Relaxed structures: Pmmn Ag3Sn(001) on Pnma SrCaGe(100)

3 cells of Ag3Sn(001) on 2 of SrCaGe(100), with [100] along [010]; the film is strained by +3.3% and +0.9% in the plane and −2.4% along its normal. The learned potential PET-MAD placed the film on the substrate, for up to three pairs of terminations. DFT then relaxed up to 6 Å on each side of the interface, with the rest of the substrate held and the rest of the film rigid, and the same atoms of each slab alone.

The interface (54 Ag, 24 Ca, 24 Ge, 18 Sn and 24 Sr atoms), relaxed in r2SCAN+rVV10:
144
Lattice="4.9227 0 0 0 18.2311 0 0 0 51.84" pbc="T T F"
Sr 1.231 7.435 6.577
Sr 1.231 16.55 6.577
Ca 1.227 3.66 7.219
Ca 1.227 12.776 7.219
Ge 3.691 5.596 7.802
Ge 3.691 14.712 7.802
Ge 1.231 0.964 8.418
Ge 1.231 10.079 8.418
Ca 3.695 8.568 8.982
Ca 3.695 17.683 8.982
Sr 3.694 2.925 9.938
Sr 3.694 12.04 9.938
Sr 1.232 6.218 10.32
Sr 1.232 15.334 10.32
Ca 1.23 0.674 11.4
Ca 1.23 9.789 11.4
Ge 3.692 8.149 12.025
Ge 3.692 17.264 12.025
Ge 1.231 3.591 12.298
Ge 1.231 12.706 12.298
Ca 3.692 5.234 12.989
Ca 3.692 14.35 12.989
Sr 3.692 1.632 14.01
Sr 3.692 10.747 14.01
Sr 1.231 7.484 14.358
Sr 1.231 16.599 14.358
Ca 1.231 3.881 15.379
Ca 1.231 12.997 15.379
Ge 3.692 5.525 16.07
Ge 3.692 14.64 16.07
Ge 1.231 0.967 16.342
Ge 1.231 10.082 16.342
Ca 3.692 8.439 17.034
Ca 3.692 17.555 17.034
Sr 3.692 2.926 18.054
Sr 3.692 12.042 18.054
Sr 1.231 6.189 18.403
Sr 1.231 15.305 18.403
Ca 1.231 0.677 19.423
Ca 1.231 9.792 19.423
Ge 3.692 8.149 20.114
Ge 3.692 17.264 20.114
Ge 1.231 3.591 20.387
Ge 1.231 12.706 20.387
Ca 3.692 5.234 21.078
Ca 3.692 14.35 21.078
Sr 3.692 1.632 22.099
Sr 3.692 10.747 22.099
Sr 1.231 7.484 22.447
Sr 1.231 16.599 22.447
Ca 1.231 3.881 23.468
Ca 1.231 12.997 23.468
Ge 3.692 5.525 24.159
Ge 3.692 14.64 24.159
Ge 1.231 0.967 24.431
Ge 1.231 10.082 24.431
Ca 3.692 8.408 25.025
Ca 3.691 17.545 25.069
Sr 3.691 2.944 26.177
Sr 3.69 12.01 26.192
Sr 1.229 6.141 26.609
Sr 1.228 15.264 26.59
Ca 1.228 9.589 27.499
Ca 1.228 0.485 27.568
Ge 3.689 8.073 27.926
Ge 3.69 17.162 27.991
Ge 1.228 3.551 28.605
Ge 1.227 12.579 28.588
Ca 3.687 14.618 29.543
Ca 3.691 5.56 29.556
Sr 3.688 1.75 29.81
Sr 3.688 10.554 29.934
Ag 1.226 3.981 31.41
Sn 1.224 13.029 31.417
Sn 1.221 7.211 31.525
Ag 1.213 16.088 31.866
Sn 1.223 0.899 31.963
Ag 1.225 10.11 32.108
Ag 3.68 17.674 32.524
Ag 3.673 5.547 32.588
Ag 3.682 8.442 32.597
Ag 3.673 14.643 32.609
Ag 3.684 2.625 32.739
Ag 3.685 11.832 32.731
Ag 1.21 5.532 34.1
Ag 1.219 2.581 34.279
Ag 1.212 8.454 34.341
Ag 1.211 14.6 34.291
Ag 1.217 11.716 34.362
Ag 1.214 17.64 34.352
Sn 3.675 10.093 35.044
Ag 3.675 0.97 35.096
Ag 3.672 7.037 35.121
Sn 3.673 16.16 35.077
Sn 3.675 4.096 35.153
Ag 3.673 13.192 35.203
Sn 1.211 0.983 36.855
Ag 1.211 4.022 36.856
Sn 1.211 7.061 36.855
Ag 1.211 10.099 36.856
Sn 1.211 13.137 36.855
Ag 1.211 16.176 36.856
Ag 3.671 2.494 37.677
Ag 3.674 5.55 37.679
Ag 3.671 8.571 37.677
Ag 3.674 11.627 37.679
Ag 3.671 14.648 37.677
Ag 3.674 17.704 37.679
Ag 1.211 2.511 39.344
Ag 1.211 5.532 39.344
Ag 1.211 8.588 39.344
Ag 1.211 11.609 39.344
Ag 1.211 14.665 39.344
Ag 1.211 17.686 39.344
Ag 3.672 0.984 40.166
Sn 3.673 4.022 40.166
Ag 3.672 7.061 40.166
Sn 3.673 10.099 40.166
Ag 3.672 13.138 40.166
Sn 3.673 16.176 40.166
Sn 1.21 0.984 41.903
Ag 1.208 4.022 41.922
Sn 1.21 7.061 41.903
Ag 1.208 10.099 41.922
Sn 1.21 13.138 41.903
Ag 1.208 16.176 41.922
Ag 3.669 2.539 42.687
Ag 3.673 5.504 42.687
Ag 3.669 8.616 42.687
Ag 3.673 11.581 42.687
Ag 3.669 14.693 42.687
Ag 3.673 17.658 42.687
Ag 1.214 2.543 44.436
Ag 1.212 5.501 44.438
Ag 1.214 8.62 44.436
Ag 1.212 11.578 44.438
Ag 1.214 14.697 44.436
Ag 1.212 17.655 44.438
Ag 3.674 0.983 45.035
Ag 3.674 7.06 45.035
Ag 3.674 13.137 45.035
Sn 3.673 4.024 45.268
Sn 3.673 10.101 45.268
Sn 3.673 16.178 45.268

The strained slab of Pmmn Ag3Sn(001) alone (54 Ag and 18 Sn atoms), relaxed in r2SCAN+rVV10:
72
Lattice="4.9227 0 0 0 18.2311 0 0 0 26.88" pbc="T T F"
Sn 1.212 0.991 6.743
Sn 1.211 7.067 6.744
Sn 1.212 13.145 6.745
Ag 1.212 4.03 6.943
Ag 1.21 10.106 6.945
Ag 1.211 16.183 6.946
Ag 3.673 2.453 7.51
Ag 3.671 5.605 7.509
Ag 3.672 8.527 7.51
Ag 3.672 11.684 7.51
Ag 3.673 14.605 7.51
Ag 3.672 17.762 7.51
Ag 1.21 2.47 9.272
Ag 1.206 5.589 9.272
Ag 1.21 8.545 9.272
Ag 1.21 11.667 9.273
Ag 1.209 14.623 9.274
Ag 1.21 17.746 9.272
Ag 3.67 0.992 10.039
Sn 3.669 4.03 9.981
Ag 3.668 7.067 10.039
Sn 3.67 10.106 9.98
Ag 3.67 13.145 10.039
Sn 3.67 16.185 9.98
Sn 1.206 0.991 11.781
Ag 1.206 4.03 11.782
Sn 1.206 7.068 11.781
Ag 1.206 10.107 11.782
Sn 1.206 13.145 11.781
Ag 1.206 16.184 11.782
Ag 3.666 2.502 12.603
Ag 3.669 5.558 12.605
Ag 3.666 8.579 12.603
Ag 3.669 11.635 12.605
Ag 3.666 14.656 12.603
Ag 3.669 17.712 12.605
Ag 1.206 2.519 14.27
Ag 1.205 5.54 14.27
Ag 1.206 8.596 14.27
Ag 1.205 11.617 14.27
Ag 1.206 14.673 14.27
Ag 1.205 17.694 14.27
Ag 3.667 0.992 15.092
Sn 3.667 4.03 15.092
Ag 3.667 7.069 15.092
Sn 3.667 10.107 15.092
Ag 3.667 13.146 15.092
Sn 3.667 16.184 15.092
Sn 1.204 0.992 16.829
Ag 1.202 4.03 16.848
Sn 1.204 7.069 16.829
Ag 1.202 10.107 16.848
Sn 1.204 13.146 16.829
Ag 1.202 16.184 16.848
Ag 3.663 2.547 17.613
Ag 3.668 5.512 17.613
Ag 3.663 8.624 17.613
Ag 3.668 11.589 17.613
Ag 3.663 14.701 17.613
Ag 3.668 17.666 17.613
Ag 1.209 2.55 19.362
Ag 1.206 5.509 19.364
Ag 1.209 8.627 19.362
Ag 1.206 11.586 19.364
Ag 1.209 14.704 19.362
Ag 1.206 17.663 19.364
Ag 3.669 0.991 19.961
Ag 3.669 7.068 19.961
Ag 3.669 13.145 19.961
Sn 3.668 4.032 20.194
Sn 3.668 10.109 20.194
Sn 3.668 16.186 20.194
